Relaxed structures from a DFT study of Zn at the (10-11)[1-210] symmetric tilt grain boundary in hcp Ru

They can include metastable forms and reference structures, such as a clean host or a free molecule. Learned potentials proposed many of the starting structures, and made any amorphous part.

A periodic cell (139 Ru and 1 Zn atoms), relaxed in r2SCAN with the first 20 atoms held:
140
Lattice="6.7603 -4.8633 0 6.7603 4.8633 0 0 0 28.8611" pbc="T T T"
Ru 6.084 -2.667 0
Ru 8.788 -2.667 0
Ru 2.028 -0.428 0
Ru 4.732 -0.428 0
Ru 7.436 -0.428 0
Ru 10.14 -0.428 0
Ru 12.844 -0.428 0
Ru 4.732 2.196 0
Ru 7.436 2.196 0
Ru 10.14 2.196 0
Ru 7.436 -4.095 1.885
Ru 3.38 0.768 1.885
Ru 6.084 0.768 1.885
Ru 8.788 0.768 1.885
Ru 11.492 0.768 1.885
Ru 7.436 -4.095 26.977
Ru 3.38 0.768 26.977
Ru 6.084 0.768 26.977
Ru 8.788 0.768 26.977
Ru 11.492 0.768 26.977
Ru 4.73 -1.518 2.278
Ru 7.434 -1.517 2.28
Ru 10.138 -1.518 2.278
Ru 6.082 3.345 2.277
Ru 8.787 3.344 2.277
Ru 6.083 -3.008 3.975
Ru 8.788 -3.009 3.975
Ru 4.731 1.854 3.976
Ru 7.435 1.856 3.978
Ru 10.14 1.855 3.977
Ru 0.675 -0.39 4.299
Ru 3.378 -0.392 4.298
Ru 6.083 -0.391 4.297
Ru 8.786 -0.391 4.297
Ru 11.491 -0.392 4.298
Ru 4.73 -1.878 6.019
Ru 7.434 -1.879 6.019
Ru 10.14 -1.878 6.02
Ru 6.083 2.984 6.017
Ru 8.787 2.984 6.017
Ru 6.08 -4.122 6.363
Ru 2.027 0.741 6.363
Ru 4.73 0.743 6.367
Ru 7.433 0.743 6.367
Ru 10.137 0.743 6.366
Ru 3.379 -0.753 8.073
Ru 6.082 -0.753 8.069
Ru 8.787 -0.754 8.068
Ru 11.49 -0.753 8.073
Ru 7.435 4.114 8.066
Ru 4.73 -2.995 8.414
Ru 7.433 -2.998 8.42
Ru 3.376 1.868 8.414
Ru 6.082 1.868 8.413
Ru 8.785 1.868 8.413
Ru 2.024 0.384 10.137
Ru 4.729 0.378 10.134
Ru 7.433 0.381 10.135
Ru 10.138 0.378 10.134
Ru 12.843 0.385 10.136
Ru 3.364 -1.86 10.47
Ru 6.078 -1.866 10.455
Ru 8.787 -1.866 10.455
Ru 4.742 3.003 10.47
Ru 7.433 2.992 10.465
Ru 4.734 -3.361 12.151
Ru 7.435 -3.33 12.159
Ru 3.373 1.502 12.151
Ru 6.081 1.503 12.162
Ru 8.786 1.502 12.161
Ru 2.047 -0.788 12.518
Ru 4.723 -0.771 12.536
Ru 10.141 -0.771 12.536
Ru 6.057 4.076 12.516
Ru 7.432 -0.787 12.565
Ru 3.368 -2.195 14.431
Ru 6.116 -2.188 14.43
Ru 8.749 -2.189 14.43
Zn 0.671 0.361 14.431
Ru 3.375 0.418 14.431
Ru 6.053 0.407 14.431
Ru 8.812 0.407 14.431
Ru 11.49 0.418 14.431
Ru 7.433 2.595 14.43
Ru 4.738 2.668 14.431
Ru 2.047 -0.788 16.344
Ru 4.723 -0.771 16.325
Ru 7.432 -0.787 16.296
Ru 10.141 -0.771 16.325
Ru 6.057 4.076 16.345
Ru 4.734 -3.36 16.71
Ru 7.434 -3.329 16.702
Ru 3.373 1.503 16.71
Ru 6.081 1.504 16.7
Ru 8.785 1.503 16.7
Ru 3.364 -1.86 18.391
Ru 6.078 -1.866 18.406
Ru 8.787 -1.865 18.406
Ru 4.742 3.003 18.391
Ru 7.433 2.993 18.397
Ru 2.023 0.384 18.725
Ru 4.729 0.378 18.727
Ru 7.433 0.381 18.726
Ru 10.138 0.378 18.727
Ru 12.843 0.384 18.725
Ru 4.73 -2.996 20.447
Ru 7.433 -2.999 20.441
Ru 3.376 1.867 20.448
Ru 6.081 1.867 20.448
Ru 8.785 1.867 20.448
Ru 3.379 -0.754 20.788
Ru 6.081 -0.754 20.793
Ru 8.787 -0.754 20.794
Ru 11.489 -0.754 20.788
Ru 7.434 4.113 20.796
Ru 6.081 -4.122 22.498
Ru 2.027 0.742 22.498
Ru 4.731 0.743 22.495
Ru 7.434 0.743 22.495
Ru 10.138 0.743 22.495
Ru 4.731 -1.878 22.842
Ru 7.435 -1.879 22.843
Ru 10.14 -1.878 22.842
Ru 6.083 2.984 22.845
Ru 8.787 2.985 22.845
Ru 0.675 -0.39 24.562
Ru 3.378 -0.391 24.564
Ru 6.083 -0.391 24.565
Ru 8.787 -0.391 24.565
Ru 11.492 -0.391 24.564
Ru 6.082 -3.009 24.886
Ru 8.788 -3.009 24.886
Ru 4.731 1.854 24.885
Ru 7.435 1.855 24.883
Ru 10.14 1.854 24.885
Ru 4.731 -1.519 26.584
Ru 7.435 -1.518 26.582
Ru 10.139 -1.519 26.584
Ru 6.082 3.344 26.585
Ru 8.787 3.343 26.584

A periodic cell (139 Ru and 1 Zn atoms), relaxed in r2SCAN with the first 20 atoms held:
140
Lattice="6.7603 -4.8633 0 6.7603 4.8633 0 0 0 28.8611" pbc="T T T"
Ru 6.084 -2.667 0
Ru 8.788 -2.667 0
Ru 2.028 -0.428 0
Ru 4.732 -0.428 0
Ru 7.436 -0.428 0
Ru 10.14 -0.428 0
Ru 12.844 -0.428 0
Ru 4.732 2.196 0
Ru 7.436 2.196 0
Ru 10.14 2.196 0
Ru 7.436 -4.095 1.885
Ru 3.38 0.768 1.885
Ru 6.084 0.768 1.885
Ru 8.788 0.768 1.885
Ru 11.492 0.768 1.885
Ru 7.436 -4.095 26.977
Ru 3.38 0.768 26.977
Ru 6.084 0.768 26.977
Ru 8.788 0.768 26.977
Ru 11.492 0.768 26.977
Ru 4.731 -1.518 2.276
Ru 7.434 -1.518 2.276
Ru 10.138 -1.518 2.276
Ru 6.083 3.345 2.277
Ru 8.787 3.345 2.276
Ru 6.083 -3.008 3.975
Ru 8.788 -3.009 3.973
Ru 4.731 1.855 3.973
Ru 7.436 1.855 3.973
Ru 10.14 1.855 3.973
Ru 0.674 -0.391 4.295
Ru 3.379 -0.392 4.294
Ru 6.083 -0.391 4.295
Ru 8.787 -0.392 4.294
Ru 11.492 -0.391 4.295
Ru 4.731 -1.88 6.013
Ru 7.435 -1.879 6.013
Ru 10.141 -1.879 6.014
Ru 6.083 2.984 6.016
Ru 8.786 2.984 6.014
Ru 6.082 -4.124 6.361
Ru 2.026 0.742 6.359
Ru 4.731 0.742 6.36
Ru 7.433 0.743 6.36
Ru 10.138 0.741 6.359
Ru 3.379 -0.751 8.06
Ru 6.083 -0.758 8.069
Ru 8.787 -0.751 8.06
Ru 11.488 -0.75 8.061
Ru 7.438 4.113 8.061
Ru 4.728 -2.992 8.407
Ru 7.436 -2.992 8.407
Ru 3.376 1.867 8.409
Ru 6.082 1.862 8.414
Ru 8.788 1.868 8.409
Ru 2.019 0.387 10.139
Ru 4.727 0.378 10.122
Ru 7.436 0.377 10.122
Ru 10.143 0.388 10.139
Ru 12.842 0.37 10.128
Ru 3.371 -1.863 10.447
Ru 8.792 -1.864 10.447
Ru 4.726 2.993 10.448
Ru 7.436 2.993 10.448
Ru 6.081 -1.87 10.45
Ru 4.726 -3.366 12.132
Ru 7.438 -3.366 12.132
Ru 6.082 1.498 12.142
Ru 3.374 1.512 12.16
Ru 8.79 1.512 12.16
Ru 4.731 -0.748 12.508
Ru 7.43 -0.748 12.508
Ru 6.08 4.08 12.537
Ru 2.025 -0.785 12.551
Ru 10.136 -0.785 12.551
Ru 3.351 -2.23 14.431
Zn 6.081 -2.203 14.43
Ru 8.811 -2.231 14.431
Ru 0.651 0.401 14.431
Ru 3.386 0.386 14.43
Ru 6.08 0.429 14.431
Ru 8.775 0.387 14.431
Ru 11.509 0.401 14.431
Ru 4.698 2.646 14.431
Ru 7.464 2.647 14.431
Ru 2.025 -0.786 16.31
Ru 10.135 -0.786 16.309
Ru 6.08 4.08 16.325
Ru 4.73 -0.747 16.354
Ru 7.429 -0.748 16.354
Ru 4.726 -3.365 16.73
Ru 7.438 -3.365 16.729
Ru 3.374 1.513 16.701
Ru 6.082 1.499 16.719
Ru 8.789 1.512 16.701
Ru 3.37 -1.864 18.415
Ru 6.081 -1.87 18.411
Ru 8.792 -1.864 18.415
Ru 4.725 2.993 18.413
Ru 7.436 2.993 18.414
Ru 2.019 0.386 18.722
Ru 4.726 0.377 18.739
Ru 7.436 0.377 18.739
Ru 10.143 0.387 18.723
Ru 12.841 0.37 18.733
Ru 6.081 1.86 20.447
Ru 4.727 -2.993 20.455
Ru 7.435 -2.993 20.455
Ru 3.375 1.866 20.452
Ru 8.787 1.867 20.452
Ru 3.378 -0.752 20.802
Ru 6.082 -0.759 20.793
Ru 8.787 -0.752 20.802
Ru 11.487 -0.751 20.801
Ru 7.437 4.113 20.801
Ru 6.082 -4.123 22.5
Ru 2.026 0.742 22.503
Ru 4.731 0.743 22.502
Ru 7.433 0.743 22.501
Ru 10.138 0.741 22.503
Ru 4.731 -1.879 22.849
Ru 7.435 -1.879 22.849
Ru 10.14 -1.879 22.848
Ru 6.083 2.985 22.846
Ru 8.786 2.985 22.848
Ru 0.674 -0.391 24.567
Ru 3.379 -0.391 24.568
Ru 6.083 -0.391 24.567
Ru 8.787 -0.391 24.568
Ru 11.492 -0.391 24.567
Ru 6.083 -3.008 24.887
Ru 8.787 -3.009 24.889
Ru 4.731 1.855 24.889
Ru 7.435 1.855 24.889
Ru 10.14 1.854 24.889
Ru 4.731 -1.519 26.586
Ru 7.434 -1.519 26.585
Ru 10.138 -1.519 26.586
Ru 6.083 3.344 26.585
Ru 8.787 3.344 26.586

A periodic cell (139 Ru and 1 Zn atoms), relaxed in r2SCAN with the first 20 atoms held:
140
Lattice="6.7603 -4.8633 0 6.7603 4.8633 0 0 0 28.8611" pbc="T T T"
Ru 6.084 -2.667 0
Ru 8.788 -2.667 0
Ru 2.028 -0.428 0
Ru 4.732 -0.428 0
Ru 7.436 -0.428 0
Ru 10.14 -0.428 0
Ru 12.844 -0.428 0
Ru 4.732 2.196 0
Ru 7.436 2.196 0
Ru 10.14 2.196 0
Ru 7.436 -4.095 1.885
Ru 3.38 0.768 1.885
Ru 6.084 0.768 1.885
Ru 8.788 0.768 1.885
Ru 11.492 0.768 1.885
Ru 7.436 -4.095 26.977
Ru 3.38 0.768 26.977
Ru 6.084 0.768 26.977
Ru 8.788 0.768 26.977
Ru 11.492 0.768 26.977
Ru 4.73 -1.518 2.277
Ru 7.434 -1.519 2.278
Ru 10.138 -1.517 2.277
Ru 6.083 3.345 2.277
Ru 8.786 3.345 2.277
Ru 6.083 -3.009 3.973
Ru 8.788 -3.009 3.973
Ru 4.733 1.855 3.976
Ru 7.435 1.855 3.977
Ru 10.138 1.855 3.976
Ru 0.675 -0.393 4.295
Ru 3.379 -0.391 4.297
Ru 6.084 -0.392 4.297
Ru 8.786 -0.392 4.298
Ru 11.491 -0.391 4.297
Ru 4.73 -1.88 6.013
Ru 7.435 -1.885 6.023
Ru 10.14 -1.88 6.014
Ru 6.081 2.987 6.013
Ru 8.789 2.987 6.013
Ru 6.08 -4.118 6.359
Ru 2.027 0.746 6.36
Ru 4.728 0.74 6.362
Ru 7.433 0.736 6.366
Ru 10.14 0.74 6.362
Ru 3.368 -0.742 8.083
Ru 6.081 -0.75 8.059
Ru 8.788 -0.75 8.058
Ru 11.5 -0.741 8.082
Ru 7.434 4.102 8.07
Ru 4.727 -2.991 8.41
Ru 7.433 -2.996 8.417
Ru 3.378 1.871 8.41
Ru 6.081 1.865 8.413
Ru 8.784 1.864 8.413
Ru 2.029 0.364 10.111
Ru 4.721 0.382 10.129
Ru 7.432 0.364 10.135
Ru 10.146 0.382 10.129
Ru 12.837 0.364 10.111
Ru 6.079 -1.847 10.434
Ru 8.787 -1.845 10.433
Ru 3.376 -1.879 10.462
Ru 4.729 2.984 10.461
Ru 7.433 2.996 10.457
Ru 4.721 -3.356 12.162
Zn 7.433 -3.325 12.153
Ru 3.385 1.507 12.162
Ru 6.064 1.494 12.155
Ru 8.802 1.495 12.155
Ru 4.736 -0.79 12.546
Ru 10.128 -0.79 12.546
Ru 7.431 -0.716 12.52
Ru 2.023 -0.823 12.555
Ru 6.08 4.041 12.556
Ru 3.384 -2.218 14.434
Ru 0.672 0.405 14.424
Ru 3.374 0.406 14.423
Ru 6.079 0.407 14.436
Ru 8.785 0.406 14.435
Ru 11.49 0.406 14.423
Ru 4.72 2.645 14.433
Ru 7.432 2.653 14.395
Ru 6.067 -2.204 14.485
Ru 8.797 -2.204 14.485
Ru 2.013 -0.764 16.315
Ru 4.725 -0.787 16.313
Ru 7.432 -0.777 16.323
Ru 10.138 -0.786 16.313
Ru 6.09 4.099 16.316
Ru 4.728 -3.364 16.705
Ru 7.433 -3.351 16.709
Ru 3.378 1.499 16.704
Ru 6.081 1.516 16.712
Ru 8.786 1.516 16.712
Ru 3.379 -1.867 18.405
Ru 6.079 -1.868 18.408
Ru 8.787 -1.868 18.408
Ru 4.727 2.997 18.406
Ru 7.433 2.997 18.408
Ru 2.025 0.377 18.732
Ru 4.731 0.379 18.724
Ru 7.433 0.378 18.728
Ru 10.134 0.379 18.724
Ru 12.841 0.377 18.733
Ru 4.728 -2.998 20.448
Ru 7.433 -2.996 20.449
Ru 3.378 1.865 20.448
Ru 6.081 1.868 20.449
Ru 8.785 1.868 20.449
Ru 3.378 -0.754 20.794
Ru 6.081 -0.752 20.797
Ru 8.787 -0.752 20.797
Ru 11.49 -0.754 20.794
Ru 7.434 4.109 20.794
Ru 6.082 -4.12 22.499
Ru 2.026 0.743 22.499
Ru 4.73 0.741 22.499
Ru 7.434 0.742 22.499
Ru 10.138 0.741 22.499
Ru 4.731 -1.879 22.845
Ru 7.435 -1.878 22.845
Ru 10.139 -1.879 22.845
Ru 6.083 2.985 22.845
Ru 8.787 2.986 22.845
Ru 0.675 -0.391 24.566
Ru 3.379 -0.391 24.566
Ru 6.083 -0.391 24.565
Ru 8.787 -0.391 24.565
Ru 11.491 -0.391 24.566
Ru 6.083 -3.009 24.886
Ru 8.787 -3.009 24.886
Ru 4.731 1.855 24.887
Ru 7.435 1.855 24.887
Ru 10.139 1.855 24.887
Ru 4.73 -1.519 26.584
Ru 7.435 -1.519 26.584
Ru 10.139 -1.519 26.585
Ru 6.082 3.345 26.584
Ru 8.787 3.345 26.584

A periodic cell (139 Ru and 1 Zn atoms), relaxed in r2SCAN with the first 20 atoms held:
140
Lattice="6.7603 -4.8633 0 6.7603 4.8633 0 0 0 28.8611" pbc="T T T"
Ru 6.084 -2.667 0
Ru 8.788 -2.667 0
Ru 2.028 -0.428 0
Ru 4.732 -0.428 0
Ru 7.436 -0.428 0
Ru 10.14 -0.428 0
Ru 12.844 -0.428 0
Ru 4.732 2.196 0
Ru 7.436 2.196 0
Ru 10.14 2.196 0
Ru 7.436 -4.095 1.885
Ru 3.38 0.768 1.885
Ru 6.084 0.768 1.885
Ru 8.788 0.768 1.885
Ru 11.492 0.768 1.885
Ru 7.436 -4.095 26.977
Ru 3.38 0.768 26.977
Ru 6.084 0.768 26.977
Ru 8.788 0.768 26.977
Ru 11.492 0.768 26.977
Ru 4.73 -1.518 2.277
Ru 7.435 -1.517 2.28
Ru 10.139 -1.518 2.278
Ru 6.082 3.346 2.277
Ru 8.787 3.346 2.277
Ru 6.083 -3.007 3.975
Ru 8.789 -3.007 3.975
Ru 4.732 1.856 3.976
Ru 7.435 1.857 3.977
Ru 10.139 1.857 3.976
Ru 0.675 -0.387 4.298
Ru 3.379 -0.389 4.297
Ru 6.082 -0.39 4.297
Ru 8.788 -0.39 4.297
Ru 11.491 -0.389 4.297
Ru 4.73 -1.878 6.02
Ru 7.435 -1.876 6.016
Ru 10.141 -1.879 6.02
Ru 6.081 2.987 6.016
Ru 8.789 2.986 6.016
Ru 6.083 -4.118 6.361
Ru 2.025 0.745 6.361
Ru 4.729 0.743 6.362
Ru 7.434 0.74 6.369
Ru 10.139 0.743 6.362
Ru 3.378 -0.754 8.07
Ru 11.491 -0.753 8.07
Ru 6.08 -0.746 8.064
Ru 8.789 -0.747 8.064
Ru 7.434 4.11 8.067
Ru 4.738 -2.987 8.424
Ru 7.433 -2.999 8.421
Ru 3.369 1.877 8.424
Ru 6.08 1.871 8.408
Ru 8.787 1.871 8.408
Ru 2.025 0.378 10.133
Ru 4.733 0.379 10.139
Ru 7.434 0.409 10.125
Ru 10.135 0.379 10.139
Ru 12.842 0.379 10.133
Ru 6.069 -1.871 10.445
Ru 8.798 -1.871 10.446
Ru 3.382 -1.863 10.456
Ru 4.725 3 10.456
Ru 7.433 2.992 10.464
Ru 6.084 1.518 12.141
Ru 8.784 1.517 12.141
Ru 4.736 -3.356 12.154
Ru 7.434 -3.419 12.168
Ru 3.372 1.507 12.154
Ru 2.049 -0.787 12.546
Ru 4.707 -0.79 12.545
Zn 7.433 -0.847 12.52
Ru 10.158 -0.791 12.546
Ru 6.056 4.076 12.546
Ru 3.378 -2.212 14.441
Ru 0.672 0.406 14.438
Ru 3.384 0.399 14.432
Ru 6.107 0.407 14.414
Ru 8.757 0.408 14.415
Ru 11.48 0.4 14.432
Ru 7.433 2.647 14.445
Ru 4.728 2.651 14.44
Ru 6.077 -2.244 14.492
Ru 8.789 -2.244 14.491
Ru 2.025 -0.781 16.32
Ru 4.73 -0.77 16.317
Ru 7.431 -0.794 16.311
Ru 10.133 -0.77 16.317
Ru 6.078 4.082 16.32
Ru 4.734 -3.35 16.694
Ru 7.433 -3.361 16.709
Ru 3.372 1.514 16.693
Ru 6.082 1.503 16.698
Ru 8.784 1.503 16.698
Ru 3.379 -1.87 18.404
Ru 6.08 -1.866 18.41
Ru 8.786 -1.867 18.41
Ru 4.726 2.993 18.404
Ru 7.433 2.984 18.397
Ru 2.026 0.375 18.732
Ru 4.728 0.376 18.729
Ru 7.433 0.376 18.722
Ru 10.137 0.376 18.729
Ru 12.839 0.374 18.732
Ru 4.729 -2.998 20.446
Ru 7.433 -2.999 20.448
Ru 3.376 1.866 20.446
Ru 6.08 1.864 20.447
Ru 8.785 1.864 20.446
Ru 3.376 -0.755 20.792
Ru 6.082 -0.755 20.795
Ru 8.785 -0.755 20.795
Ru 11.491 -0.755 20.792
Ru 7.434 4.107 20.79
Ru 6.082 -4.123 22.498
Ru 2.025 0.741 22.497
Ru 4.73 0.74 22.498
Ru 7.434 0.74 22.497
Ru 10.138 0.741 22.498
Ru 4.731 -1.88 22.845
Ru 7.435 -1.879 22.844
Ru 10.139 -1.88 22.845
Ru 6.083 2.983 22.844
Ru 8.787 2.983 22.844
Ru 0.675 -0.392 24.565
Ru 3.379 -0.392 24.565
Ru 6.083 -0.392 24.565
Ru 8.787 -0.392 24.565
Ru 11.491 -0.392 24.565
Ru 6.083 -3.01 24.887
Ru 8.787 -3.009 24.887
Ru 4.731 1.854 24.886
Ru 7.435 1.855 24.885
Ru 10.139 1.854 24.886
Ru 4.73 -1.519 26.584
Ru 7.434 -1.52 26.584
Ru 10.139 -1.519 26.584
Ru 6.082 3.344 26.584
Ru 8.786 3.344 26.584

A slab (139 Ru and 1 Zn atoms), relaxed in r2SCAN with the first 20 atoms held:
140
Lattice="6.7603 -4.8633 0 6.7603 4.8633 0 0 0 39.89" pbc="T T F"
Ru 7.432 -4.081 17.035
Ru 3.376 0.782 17.035
Ru 6.08 0.782 17.035
Ru 8.784 0.782 17.035
Ru 11.488 0.782 17.035
Ru 6.08 -2.662 18.92
Ru 8.784 -2.662 18.92
Ru 2.024 -0.418 18.92
Ru 4.728 -0.418 18.92
Ru 7.432 -0.418 18.92
Ru 10.136 -0.418 18.92
Ru 12.84 -0.418 18.92
Ru 4.728 2.201 18.92
Ru 7.432 2.201 18.92
Ru 10.136 2.201 18.92
Ru 7.432 -4.086 20.806
Ru 3.376 0.777 20.806
Ru 6.08 0.777 20.806
Ru 8.784 0.777 20.806
Ru 11.488 0.777 20.806
Ru 2.02 -0.719 6.504
Ru 4.724 -0.719 6.504
Ru 7.428 -0.719 6.504
Ru 10.132 -0.719 6.504
Ru 6.076 4.144 6.504
Ru 4.723 -3.376 6.784
Ru 7.427 -3.376 6.784
Ru 3.371 1.487 6.784
Ru 6.075 1.487 6.784
Ru 8.779 1.487 6.784
Ru 3.371 -1.841 8.44
Ru 6.075 -1.841 8.44
Ru 8.779 -1.841 8.44
Ru 4.723 3.022 8.44
Ru 7.427 3.022 8.44
Ru 2.018 0.396 8.765
Ru 4.723 0.396 8.765
Ru 7.427 0.396 8.765
Ru 10.131 0.396 8.765
Ru 12.835 0.396 8.765
Ru 4.724 -2.986 10.515
Ru 7.428 -2.986 10.515
Ru 3.372 1.878 10.515
Ru 6.076 1.878 10.515
Ru 8.78 1.878 10.515
Ru 3.373 -0.742 10.854
Ru 6.077 -0.742 10.854
Ru 8.781 -0.742 10.854
Ru 11.485 -0.742 10.854
Ru 7.429 4.122 10.854
Ru 6.077 -4.109 12.553
Ru 2.021 0.754 12.553
Ru 4.725 0.754 12.553
Ru 7.429 0.754 12.553
Ru 10.133 0.754 12.553
Ru 4.725 -1.865 12.904
Ru 7.429 -1.865 12.904
Ru 10.134 -1.865 12.904
Ru 6.077 2.998 12.904
Ru 8.781 2.998 12.904
Ru 0.67 -0.38 14.626
Ru 3.374 -0.381 14.626
Ru 6.078 -0.381 14.626
Ru 8.782 -0.381 14.626
Ru 11.486 -0.381 14.626
Ru 6.078 -2.997 14.942
Ru 8.783 -2.997 14.942
Ru 4.726 1.866 14.942
Ru 7.431 1.866 14.942
Ru 10.135 1.866 14.942
Ru 4.727 -1.507 16.642
Ru 7.431 -1.507 16.642
Ru 10.135 -1.507 16.642
Ru 6.079 3.356 16.642
Ru 8.783 3.356 16.642
Ru 4.727 -1.509 21.199
Ru 7.431 -1.508 21.199
Ru 10.136 -1.509 21.199
Ru 6.079 3.354 21.197
Ru 8.784 3.353 21.197
Ru 6.08 -2.999 22.896
Ru 8.785 -2.999 22.896
Ru 4.728 1.863 22.897
Ru 7.432 1.864 22.899
Ru 10.136 1.863 22.897
Ru 0.671 -0.381 23.219
Ru 3.375 -0.383 23.218
Ru 6.08 -0.382 23.217
Ru 8.783 -0.382 23.217
Ru 11.487 -0.383 23.218
Ru 4.728 -1.869 24.939
Ru 7.431 -1.868 24.939
Ru 10.135 -1.869 24.939
Ru 6.079 2.994 24.938
Ru 8.783 2.994 24.938
Ru 6.078 -4.114 25.282
Ru 2.023 0.75 25.282
Ru 4.728 0.752 25.285
Ru 7.431 0.753 25.284
Ru 10.134 0.752 25.285
Ru 3.376 -0.743 26.994
Ru 6.077 -0.741 26.991
Ru 8.785 -0.741 26.991
Ru 11.486 -0.743 26.994
Ru 7.431 4.124 26.988
Ru 4.725 -2.987 27.335
Ru 7.431 -2.989 27.339
Ru 3.376 1.876 27.335
Ru 6.079 1.878 27.333
Ru 8.782 1.878 27.333
Ru 2.026 0.389 29.034
Ru 4.728 0.378 29.041
Ru 7.431 0.385 29.039
Ru 10.134 0.378 29.041
Ru 12.836 0.388 29.033
Ru 3.365 -1.856 29.395
Ru 6.079 -1.862 29.379
Ru 8.781 -1.861 29.379
Ru 4.736 3.008 29.395
Ru 7.43 3.003 29.388
Ru 4.736 -3.347 31.125
Ru 7.43 -3.323 31.095
Ru 3.363 1.516 31.125
Ru 6.077 1.509 31.13
Ru 8.782 1.509 31.129
Ru 2.029 -0.73 31.425
Ru 6.072 4.133 31.425
Ru 4.725 -0.728 31.463
Ru 7.43 -0.725 31.452
Ru 10.136 -0.728 31.463
Ru 6.093 -2.272 33.107
Ru 8.768 -2.273 33.108
Ru 3.362 -2.235 33.105
Ru 4.739 2.629 33.105
Ru 7.432 2.558 33.128
Ru 3.384 0.405 33.395
Ru 6.054 0.396 33.38
Ru 8.806 0.395 33.38
Ru 11.478 0.404 33.395
Zn 0.671 0.315 33.581

A slab (140 Ru and 1 Zn atoms), relaxed in r2SCAN with the first 20 atoms held:
141
Lattice="6.7603 -4.8633 0 6.7603 4.8633 0 0 0 39.89" pbc="T T F"
Ru 7.432 -4.081 17.035
Ru 3.376 0.782 17.035
Ru 6.08 0.782 17.035
Ru 8.784 0.782 17.035
Ru 11.488 0.782 17.035
Ru 6.08 -2.662 18.92
Ru 8.784 -2.662 18.92
Ru 2.024 -0.418 18.92
Ru 4.728 -0.418 18.92
Ru 7.432 -0.418 18.92
Ru 10.136 -0.418 18.92
Ru 12.84 -0.418 18.92
Ru 4.728 2.201 18.92
Ru 7.432 2.201 18.92
Ru 10.136 2.201 18.92
Ru 7.432 -4.086 20.806
Ru 3.376 0.777 20.806
Ru 6.08 0.777 20.806
Ru 8.784 0.777 20.806
Ru 11.488 0.777 20.806
Ru 2.023 -0.717 6.503
Ru 4.727 -0.717 6.503
Ru 7.432 -0.717 6.503
Ru 10.136 -0.717 6.503
Ru 6.079 4.146 6.503
Ru 4.726 -3.374 6.783
Ru 7.43 -3.374 6.783
Ru 3.374 1.489 6.783
Ru 6.078 1.489 6.783
Ru 8.782 1.489 6.783
Ru 3.374 -1.84 8.44
Ru 6.078 -1.84 8.44
Ru 8.782 -1.84 8.44
Ru 4.726 3.024 8.44
Ru 7.43 3.023 8.44
Ru 2.021 0.397 8.764
Ru 4.725 0.397 8.764
Ru 7.429 0.397 8.764
Ru 10.134 0.397 8.764
Ru 12.838 0.397 8.764
Ru 4.726 -2.984 10.515
Ru 7.431 -2.984 10.515
Ru 3.374 1.879 10.515
Ru 6.078 1.879 10.515
Ru 8.783 1.879 10.515
Ru 3.375 -0.74 10.854
Ru 6.079 -0.74 10.854
Ru 8.783 -0.74 10.854
Ru 11.488 -0.74 10.854
Ru 7.431 4.123 10.854
Ru 6.079 -4.108 12.553
Ru 2.023 0.755 12.553
Ru 4.727 0.755 12.553
Ru 7.431 0.755 12.553
Ru 10.135 0.755 12.553
Ru 4.727 -1.865 12.903
Ru 7.431 -1.865 12.903
Ru 10.135 -1.865 12.903
Ru 6.079 2.999 12.903
Ru 8.783 2.999 12.903
Ru 0.671 -0.38 14.626
Ru 3.375 -0.38 14.626
Ru 6.079 -0.38 14.626
Ru 8.783 -0.38 14.626
Ru 11.488 -0.38 14.626
Ru 6.08 -2.996 14.941
Ru 8.784 -2.996 14.941
Ru 4.728 1.867 14.941
Ru 7.432 1.867 14.941
Ru 10.136 1.867 14.941
Ru 4.727 -1.507 16.642
Ru 7.431 -1.507 16.642
Ru 10.135 -1.507 16.642
Ru 6.079 3.356 16.642
Ru 8.783 3.356 16.642
Ru 4.728 -1.508 21.198
Ru 7.431 -1.508 21.198
Ru 10.135 -1.508 21.198
Ru 6.079 3.355 21.198
Ru 8.784 3.355 21.198
Ru 6.08 -2.999 22.897
Ru 8.784 -2.999 22.897
Ru 4.728 1.864 22.897
Ru 7.432 1.865 22.897
Ru 10.137 1.864 22.897
Ru 0.671 -0.382 23.217
Ru 3.375 -0.382 23.218
Ru 6.079 -0.382 23.218
Ru 8.784 -0.382 23.218
Ru 11.488 -0.382 23.218
Ru 4.727 -1.87 24.938
Ru 7.432 -1.87 24.939
Ru 10.136 -1.87 24.938
Ru 6.08 2.994 24.938
Ru 8.783 2.994 24.938
Ru 6.079 -4.112 25.283
Ru 7.431 0.75 25.283
Ru 2.023 0.751 25.283
Ru 4.727 0.751 25.284
Ru 10.135 0.751 25.284
Ru 3.375 -0.741 26.99
Ru 6.08 -0.743 26.992
Ru 8.783 -0.743 26.992
Ru 11.488 -0.741 26.99
Ru 7.431 4.122 26.989
Ru 4.727 -2.986 27.335
Ru 7.431 -2.986 27.334
Ru 3.375 1.877 27.336
Ru 6.078 1.875 27.336
Ru 8.784 1.875 27.336
Ru 2.021 0.384 29.036
Ru 4.727 0.383 29.039
Ru 7.431 0.38 29.043
Ru 10.136 0.383 29.038
Ru 12.842 0.384 29.036
Ru 3.372 -1.859 29.377
Ru 6.081 -1.862 29.387
Ru 8.78 -1.862 29.387
Ru 4.729 3.004 29.376
Ru 7.431 2.999 29.383
Ru 4.718 -3.343 31.118
Ru 7.43 -3.346 31.134
Ru 3.381 1.52 31.117
Ru 6.08 1.528 31.111
Ru 8.779 1.528 31.11
Ru 2.021 -0.717 31.45
Ru 6.08 4.146 31.449
Ru 4.736 -0.712 31.457
Ru 7.43 -0.713 31.468
Ru 10.124 -0.712 31.456
Ru 6.056 -2.282 33.119
Ru 8.807 -2.281 33.119
Ru 3.37 -2.248 33.104
Ru 4.731 2.616 33.102
Ru 7.43 2.615 33.117
Ru 0.671 0.391 33.399
Ru 3.386 0.399 33.386
Ru 6.047 0.437 33.423
Ru 8.813 0.438 33.423
Ru 11.477 0.399 33.387
Zn 7.432 -1.139 34.932
